Relaxed point defects in Dy2O3 (C2/m)

Each is one defect in a periodic cell, named by the atoms that it adds and removes. Nearby atoms may have rearranged, and its site needn't be the most stable one. Unless it was free, the lattice is the bulk crystal's, which may come from another functional.

One interstitial Ni atom (Dy30NiO45, charge +2, atomic moments summing to 1.9 μB), loosely relaxed in r2SCAN:
76
Lattice="-5.4484 1.7426 -8.4656 1.5074 -6.9705 -8.4623 -6.9558 -8.7131 -0.0033" pbc="T T T"
Dy -8.427 -10.469 -15.771
Dy -4.743 -6.941 -15.304
O -9.486 -12.18 -14.495
O -4.852 -8.679 -14.006
O -4.854 -5.171 -14.022
O -7.226 -10.46 -13.797
O -7.295 -6.934 -13.781
Dy -9.732 -10.451 -12.775
Dy -2.81 -5.231 -12.789
Dy -6.582 -12.215 -12.595
Dy -6.594 -8.689 -12.591
Dy -6.599 -5.175 -12.633
O -8.957 -12.195 -11.674
O -1.96 -6.982 -11.693
O -8.934 -8.731 -11.646
O -4.549 -8.7 -11.384
O -4.55 -5.224 -11.376
O -4.522 -1.736 -11.383
O -6.833 -6.97 -10.872
O -6.815 -3.475 -10.886
O -6.821 -13.93 -10.801
O -6.806 -10.479 -10.788
Dy -4.656 -10.461 -10.096
Dy -4.754 -6.977 -10.055
Dy -11.671 -8.684 -10.046
Dy -4.745 -3.495 -10.03
Dy -7.928 -12.196 -9.68
Dy -7.926 -5.247 -9.663
Dy -7.863 -8.739 -9.609
Dy -0.928 -6.938 -9.632
O -9.908 -8.693 -8.751
O -2.967 -6.983 -8.768
O -2.994 -10.433 -8.671
O -9.936 -5.254 -8.72
O -3.016 -3.479 -8.713
O -5.353 -12.21 -8.456
O -5.516 -8.732 -8.499
O 1.448 -6.955 -8.503
O -5.419 -5.246 -8.452
O -5.427 -1.7 -8.446
O -7.925 -3.493 -8.264
O -0.967 -8.69 -8.225
O -7.91 -6.974 -8.235
O -7.981 -10.617 -8.029
O -1.028 -5.072 -8.037
Dy -3.247 -5.299 -7.389
Dy -3.246 -1.668 -7.377
Dy -2.962 -8.691 -7.286
Dy -9.901 -6.975 -7.294
Dy -6.038 -13.994 -6.973
Dy -6.022 -10.415 -6.981
Dy -6.257 -7.004 -6.836
Dy -6.308 -3.486 -6.804
Ni -1.305 -3.484 -6.634
O -4.114 -7.003 -6.083
O -4.18 -3.481 -6.095
O -4.112 0.042 -6.079
O -4.039 -10.492 -6.009
O -6.526 -12.203 -5.663
O -6.356 -8.785 -5.572
O -6.353 -5.259 -5.546
O -1.95 -5.05 -5.369
O -1.954 -1.917 -5.363
O -8.778 -7.004 -5.317
Dy -4.324 -5.209 -4.351
Dy -4.305 -8.726 -4.327
Dy -4.327 -1.75 -4.335
Dy -8.11 -8.777 -4.178
Dy -1.137 -3.484 -3.929
O -3.528 -6.955 -3.222
O -3.591 -3.481 -3.128
O -6.06 -8.718 -2.94
O -6.051 -5.231 -2.936
O -1.366 -1.737 -2.398
Dy -6.192 -6.965 -1.625
Dy -2.5 -3.468 -1.124

One interstitial Ni atom (Dy30NiO45, charge +4), loosely relaxed in r2SCAN:
76
Lattice="-5.4484 1.7426 -8.4656 1.5074 -6.9705 -8.4623 -6.9558 -8.7131 -0.0033" pbc="T T T"
Dy -8.429 -10.477 -15.777
Dy -4.797 -6.939 -15.292
O -9.488 -12.176 -14.466
O -4.816 -8.732 -14.054
O -4.851 -5.145 -14.045
O -7.154 -6.943 -13.886
O -7.32 -10.474 -13.705
Dy -2.836 -5.242 -12.814
Dy -9.567 -10.442 -12.73
Dy -6.525 -12.222 -12.614
Dy -6.551 -8.68 -12.643
Dy -6.574 -5.209 -12.634
O -1.9 -7.007 -11.782
O -8.886 -8.669 -11.663
O -9.095 -12.241 -11.581
O -4.501 -1.682 -11.475
O -4.55 -8.709 -11.402
O -4.563 -5.288 -11.424
O -6.824 -6.958 -10.919
O -6.769 -3.484 -10.904
O -6.848 -13.905 -10.774
O -6.847 -10.507 -10.731
Dy -4.642 -3.496 -10.171
Dy -4.658 -10.467 -10.103
Dy -11.659 -8.668 -10.062
Dy -4.766 -6.99 -10.051
Dy -7.935 -12.205 -9.68
Dy -7.832 -8.675 -9.679
Dy -0.907 -7 -9.73
Dy -7.921 -5.231 -9.684
O -9.863 -8.706 -8.786
O -2.921 -6.956 -8.814
O -3.004 -10.43 -8.67
O -9.94 -5.266 -8.727
O -3.042 -3.479 -8.741
O 1.386 -6.937 -8.552
O -5.318 -12.218 -8.451
O -5.559 -8.742 -8.54
O -5.408 -5.247 -8.485
O -5.418 -1.697 -8.502
O -0.957 -8.697 -8.275
O -7.887 -6.953 -8.273
O -7.933 -3.5 -8.255
O -8.021 -10.791 -7.844
O -1.066 -4.887 -7.837
Dy -3.317 -5.307 -7.436
Dy -3.323 -1.656 -7.433
Dy -2.927 -8.679 -7.311
Dy -9.859 -6.982 -7.311
Dy -5.994 -14.012 -7.017
Dy -5.975 -10.408 -7.039
Dy -6.237 -3.494 -6.913
Dy -6.302 -6.997 -6.811
Ni -1.413 -3.481 -6.568
O -4.105 -7.01 -6.104
O -4.109 -3.481 -6.147
O -4.106 0.049 -6.115
O -4.047 -10.51 -5.998
O -6.708 -12.199 -5.754
O -6.344 -8.818 -5.605
O -6.321 -5.206 -5.57
O -8.636 -6.998 -5.393
O -1.953 -4.945 -5.407
O -1.953 -2.017 -5.413
Dy -4.324 -5.206 -4.352
Dy -4.331 -8.72 -4.347
Dy -4.34 -1.765 -4.344
Dy -8.071 -8.779 -4.224
Dy -1.14 -3.483 -3.863
O -3.486 -6.945 -3.272
O -3.567 -3.486 -3.139
O -6.075 -8.697 -2.97
O -6.046 -5.233 -2.95
O -1.354 -1.732 -2.429
Dy -6.196 -6.96 -1.626
Dy -2.503 -3.486 -1.114

One interstitial Ni atom (Dy30NiO45, charge +3, atomic moments summing to 1 μB), loosely relaxed in r2SCAN:
76
Lattice="-5.4484 1.7426 -8.4656 1.5074 -6.9705 -8.4623 -6.9558 -8.7131 -0.0033" pbc="T T T"
Dy -8.432 -10.474 -15.797
Dy -4.782 -6.945 -15.301
O -9.454 -12.221 -14.508
O -4.852 -8.715 -14.039
O -4.84 -5.158 -14.037
O -7.185 -6.924 -13.867
O -7.313 -10.468 -13.748
Dy -9.685 -10.441 -12.793
Dy -2.823 -5.248 -12.812
Dy -6.579 -12.22 -12.617
Dy -6.592 -8.682 -12.638
Dy -6.576 -5.194 -12.639
O -1.911 -7.014 -11.764
O -9.023 -12.217 -11.67
O -8.915 -8.7 -11.673
O -4.563 -8.699 -11.402
O -4.559 -5.268 -11.408
O -4.49 -1.706 -11.383
O -6.838 -6.963 -10.911
O -6.804 -3.476 -10.927
O -6.856 -13.912 -10.775
O -6.835 -10.496 -10.743
Dy -4.655 -10.463 -10.11
Dy -4.713 -3.506 -10.109
Dy -11.665 -8.674 -10.037
Dy -4.77 -6.986 -10.048
Dy -7.958 -12.197 -9.703
Dy -7.842 -8.697 -9.67
Dy -0.912 -6.984 -9.71
Dy -7.929 -5.239 -9.689
O -9.867 -8.723 -8.771
O -2.93 -6.94 -8.807
O -3.05 -3.478 -8.768
O -2.997 -10.42 -8.686
O -9.936 -5.276 -8.747
O -5.545 -8.736 -8.532
O 1.399 -6.939 -8.537
O -5.424 -5.244 -8.473
O -5.43 -1.7 -8.468
O -5.286 -12.214 -8.443
O -0.959 -8.693 -8.272
O -7.894 -6.964 -8.269
O -7.94 -3.497 -8.283
O -7.995 -10.773 -7.896
O -1.043 -4.901 -7.896
Dy -3.284 -5.274 -7.423
Dy -3.292 -1.691 -7.412
Dy -2.938 -8.675 -7.311
Dy -9.873 -6.987 -7.308
Dy -6 -13.988 -6.977
Dy -5.972 -10.427 -7.004
Dy -6.278 -3.491 -6.877
Dy -6.287 -6.999 -6.825
Ni -1.322 -3.481 -6.598
O -4.104 -6.985 -6.104
O -4.168 -3.484 -6.118
O -4.107 0.026 -6.104
O -4.005 -10.454 -6.027
O -6.479 -12.198 -5.652
O -6.337 -8.804 -5.594
O -6.359 -5.227 -5.567
O -8.675 -7.021 -5.373
O -1.899 -4.943 -5.433
O -1.904 -2.019 -5.428
Dy -4.349 -5.198 -4.357
Dy -4.323 -8.718 -4.344
Dy -4.358 -1.77 -4.348
Dy -8.075 -8.793 -4.217
Dy -1.075 -3.483 -3.898
O -3.492 -6.94 -3.279
O -3.603 -3.483 -3.139
O -6.072 -8.705 -2.957
O -6.066 -5.238 -2.953
O -1.354 -1.74 -2.433
Dy -6.213 -6.959 -1.62
Dy -2.508 -3.478 -1.142

One interstitial Ni atom (Dy60NiO90), relaxed in r2SCAN:
151
Lattice="-5.4484 8.7131 -8.4656 -5.4484 -8.7131 -8.4656 -13.9116 0 -0.0066" pbc="T T T"
O -20.309 -0.011 -16.664
Dy -22.329 -0.023 -15.751
Dy -18.567 -0.024 -15.356
O -9.538 1.734 -14.578
O -9.55 -1.73 -14.532
O -16.471 -0.032 -14.542
O -18.774 -1.773 -14.041
O -11.81 0.002 -14.015
O -18.681 1.649 -13.985
O -14.295 -1.752 -13.751
O -14.328 1.721 -13.76
O -21.266 0.01 -13.741
Dy -9.759 -3.489 -12.796
Dy -16.716 -1.754 -12.813
Dy -9.742 -0.002 -12.805
Dy -16.69 1.732 -12.799
Dy -9.914 3.428 -12.759
Dy -13.554 -3.491 -12.576
Dy -20.506 -1.743 -12.616
Dy -13.549 -0.008 -12.587
Dy -20.429 1.742 -12.582
Dy -13.583 3.469 -12.593
O -8.961 -5.232 -11.673
O -15.927 -3.486 -11.657
O -8.948 1.771 -11.685
O -15.847 3.467 -11.672
O -8.989 -1.736 -11.647
O -15.953 -0.026 -11.644
O -18.458 -5.228 -11.392
O -11.486 -3.505 -11.352
O -18.463 -1.734 -11.398
O -11.474 0.001 -11.373
O -11.616 3.399 -11.376
O -9.416 5.205 -11.433
O -18.432 1.769 -11.34
O -18.271 5.234 -11.251
O -13.782 -5.23 -10.875
O -20.744 -3.487 -10.879
O -13.755 -1.745 -10.858
O -20.715 0.009 -10.862
O -20.704 3.572 -10.877
O -13.729 5.236 -10.862
O -13.794 1.685 -10.848
Dy -11.56 5.235 -10.151
Dy -18.665 -3.467 -10.084
Dy -11.656 -1.748 -10.063
Dy -18.623 -0.004 -10.057
Dy -11.726 -5.23 -9.993
Dy -11.719 1.707 -9.996
Dy -18.619 3.477 -9.969
Dy -18.614 6.989 -9.961
Dy -14.848 -7.005 -9.651
Dy -7.938 -5.235 -9.656
Dy -14.866 -3.487 -9.616
Dy -7.901 -1.736 -9.633
Dy -14.869 -0.015 -9.63
Dy -7.904 1.752 -9.64
Dy -14.821 3.479 -9.617
Dy -7.982 5.22 -9.649
Dy -14.817 6.959 -9.617
O -16.905 -7.11 -8.823
O -16.93 -3.448 -8.776
O -9.946 -5.233 -8.733
O -9.93 -1.739 -8.729
O -16.9 0.002 -8.721
O -9.924 1.75 -8.744
O -16.856 3.474 -8.712
O -9.97 5.219 -8.655
O -16.856 6.967 -8.704
O -12.418 -6.983 -8.454
O -19.302 -5.251 -8.483
O -12.434 -3.477 -8.453
O -5.502 -1.74 -8.488
O -12.404 -0.006 -8.46
O -5.454 1.758 -8.459
O -12.418 3.453 -8.462
O -12.397 6.97 -8.484
O -19.306 5.227 -8.407
O -14.939 -5.268 -8.267
O -7.937 -6.961 -8.224
O -7.955 -3.501 -8.24
O -14.883 -1.747 -8.196
O -7.923 0.017 -8.226
O -14.882 1.724 -8.21
O -7.922 3.494 -8.227
O -14.874 5.219 -8.205
O -7.929 6.946 -8.219
Dy -17.101 -5.324 -7.593
Dy -9.986 -6.966 -7.305
Dy -9.999 -3.49 -7.321
Dy -16.919 -1.73 -7.312
Dy -9.947 0.006 -7.306
Dy -16.912 1.74 -7.3
Dy -9.96 3.471 -7.298
Dy -16.913 5.219 -7.299
Dy -9.95 6.972 -7.289
Dy -6.216 -6.999 -6.894
Dy -6.294 -3.445 -6.86
Dy -13.105 -1.719 -6.91
Dy -6.191 0.021 -6.889
Dy -13.168 1.749 -6.863
Dy -6.21 3.496 -6.856
Dy -13.098 5.221 -6.934
Dy -6.213 6.955 -6.857
Dy -13.285 -5.218 -6.759
O -11.08 -5.241 -6.076
O -10.997 -1.694 -6.097
O -4.091 0.005 -6.065
O -11.062 1.743 -6.083
O -4.103 3.474 -6.067
O -4.23 -3.301 -6.042
O -11.037 5.219 -6.05
O -6.387 -5.238 -5.587
Ni -16.509 -4.033 -5.631
O -6.413 -1.703 -5.569
O -13.336 -0.001 -5.558
O -13.332 3.504 -5.568
O -13.122 -3.369 -5.481
O -6.358 1.745 -5.546
O -6.362 5.227 -5.53
O -15.137 -5.19 -5.355
O -8.852 -3.486 -5.317
O -8.868 0.037 -5.293
O -15.82 1.738 -5.298
O -8.85 3.486 -5.301
O -15.87 5.231 -5.273
O -15.822 -1.799 -5.235
Dy -11.256 -0.002 -4.354
Dy -11.157 -3.476 -4.321
Dy -4.357 -1.733 -4.3
Dy -4.317 1.743 -4.329
Dy -11.264 3.494 -4.346
Dy -8.119 -1.712 -4.122
Dy -15.086 -0.011 -4.145
Dy -8.094 1.753 -4.127
Dy -15.069 3.492 -4.15
Dy -14.714 -3.415 -3.99
O -10.41 -1.708 -3.203
O -3.511 -0.002 -3.178
O -10.501 1.745 -3.208
O -6.106 -1.664 -2.931
O -13.019 -0.056 -2.93
O -6.034 1.764 -2.889
O -15.264 -1.803 -2.38
O -8.312 0.026 -2.391
O -15.283 1.733 -2.412
Dy -13.197 1.706 -1.664
Dy -6.226 0.024 -1.561
Dy -2.45 -0.007 -1.15
O -4.474 -0.005 -0.253
O -0.061 -0.017 -0.017

One interstitial Ni atom (Dy60NiO90, charge +1, atomic moments summing to 1 μB), relaxed in r2SCAN:
151
Lattice="-5.4484 8.7131 -8.4656 -5.4484 -8.7131 -8.4656 -13.9116 0 -0.0066" pbc="T T T"
O -10.901 0.015 -16.901
O -20.341 0.004 -16.66
Dy -22.382 0.009 -15.771
Dy -18.542 0.006 -15.418
O -9.54 -1.766 -14.529
O -16.473 0.007 -14.535
O -9.577 1.784 -14.532
O -18.773 -1.687 -14.02
O -11.795 -0.005 -14.016
O -18.778 1.722 -14.04
O -14.316 -1.761 -13.756
O -14.208 1.736 -13.83
O -21.367 0.014 -13.709
Dy -9.778 -3.486 -12.801
Dy -16.702 -1.726 -12.808
Dy -9.749 -0.014 -12.802
Dy -16.749 1.716 -12.816
Dy -9.59 3.468 -12.812
Dy -13.52 -3.487 -12.599
Dy -20.507 -1.725 -12.598
Dy -13.55 -0.015 -12.598
Dy -20.46 1.716 -12.591
Dy -13.709 3.468 -12.584
O -15.843 0.013 -11.698
O -15.943 3.454 -11.667
O -8.781 5.226 -11.713
O -8.983 -5.213 -11.642
O -16.038 -3.487 -11.609
O -8.982 -1.761 -11.644
O -9.091 1.734 -11.568
O -18.437 -5.287 -11.386
O -11.486 -3.488 -11.375
O -18.437 -1.688 -11.387
O -11.504 -0.008 -11.383
O -18.431 1.721 -11.367
O -11.471 3.636 -11.415
O -18.457 5.226 -11.362
O -13.758 -5.207 -10.87
O -20.672 -3.486 -10.868
O -13.758 -1.767 -10.87
O -20.736 0.007 -10.872
O -13.723 1.783 -10.866
O -20.706 3.431 -10.867
O -13.852 5.224 -10.797
Dy -18.52 -3.488 -10.174
Dy -11.659 -5.24 -10.053
Dy -11.66 -1.738 -10.052
Dy -11.586 1.787 -10.147
Dy -18.668 -6.98 -9.988
Dy -18.667 0.005 -9.99
Dy -18.625 3.477 -10.045
Dy -18.624 6.973 -10.045
Dy -11.793 5.223 -9.864
Dy -14.828 -6.983 -9.635
Dy -7.901 -5.223 -9.634
Dy -14.849 -3.487 -9.646
Dy -7.902 -1.75 -9.635
Dy -14.828 0.009 -9.636
Dy -7.898 1.737 -9.612
Dy -14.872 3.479 -9.602
Dy -7.873 5.226 -9.618
Dy -14.872 6.972 -9.605
O -16.869 -6.977 -8.746
O -9.925 -5.229 -8.725
O -16.88 -3.486 -8.743
O -9.925 -1.744 -8.725
O -16.868 0.005 -8.747
O -9.94 1.754 -8.712
O -16.898 3.483 -8.709
O -9.921 5.227 -8.735
O -16.897 6.971 -8.71
O -12.398 -6.989 -8.498
O -19.342 -5.242 -8.472
O -19.341 -1.731 -8.474
O -12.398 0.015 -8.497
O -12.421 3.47 -8.466
O -5.481 5.227 -8.486
O -12.419 6.981 -8.468
O -12.368 -3.486 -8.447
O -5.452 1.725 -8.437
O -7.91 -6.96 -8.22
O -14.864 -5.231 -8.23
O -7.929 -3.487 -8.199
O -14.864 -1.743 -8.23
O -7.91 -0.014 -8.221
O -14.893 1.734 -8.192
O -7.924 3.484 -8.208
O -14.882 5.226 -8.196
O -7.925 6.969 -8.209
Dy -9.953 -6.977 -7.322
Dy -16.89 -5.233 -7.336
Dy -9.977 -3.486 -7.316
Dy -16.89 -1.739 -7.337
Dy -9.953 0.003 -7.322
Dy -16.934 1.731 -7.304
Dy -9.949 3.49 -7.299
Dy -16.913 5.227 -7.294
Dy -9.95 6.963 -7.299
Dy -6.057 -3.484 -7.07
Dy -13.094 1.735 -6.95
Dy -13.136 -5.234 -6.895
Dy -13.136 -1.738 -6.895
Dy -6.189 3.477 -6.881
Dy -6.19 6.979 -6.881
Dy -6.265 -6.921 -6.783
Dy -6.265 -0.048 -6.785
Dy -13.241 5.227 -6.766
O -11.055 -5.282 -6.074
O -3.998 -3.485 -6.136
O -11.055 -1.692 -6.073
O -4.127 -0.043 -6.067
O -11.025 1.733 -6.068
O -4.091 3.507 -6.063
O -11.089 5.227 -6.072
O -13.304 -3.486 -5.578
O -13.33 0.018 -5.573
O -6.346 1.748 -5.55
O -13.324 3.428 -5.553
O -6.364 5.228 -5.558
O -6.377 -5.068 -5.513
O -6.379 -1.898 -5.519
O -8.758 0.005 -5.366
O -15.818 -5.259 -5.273
O -15.819 -1.715 -5.272
O -8.868 3.501 -5.29
O -15.724 5.227 -5.331
O -9.069 -3.487 -5.221
O -15.919 1.727 -5.242
Dy -11.28 -3.487 -4.348
Dy -4.141 -1.729 -4.35
Dy -11.302 0.024 -4.349
Dy -4.3 1.754 -4.336
Dy -11.254 3.464 -4.342
Ni -6.201 -3.488 -4.234
Dy -15.033 -3.487 -4.126
Dy -8.259 -1.729 -4.122
Dy -15.013 0.024 -4.124
Dy -8.101 1.754 -4.132
Dy -15.059 3.465 -4.132
O -10.495 -1.715 -3.202
O -10.394 1.726 -3.231
O -3.643 0.003 -3.103
O -6.025 -1.906 -2.955
O -12.984 0.018 -2.9
O -6.055 1.744 -2.917
O -15.258 -1.692 -2.401
O -8.273 -0.045 -2.402
O -15.289 1.733 -2.405
Dy -6.136 -0.054 -1.685
Dy -2.449 0.003 -1.146
O -4.492 -0.014 -0.249
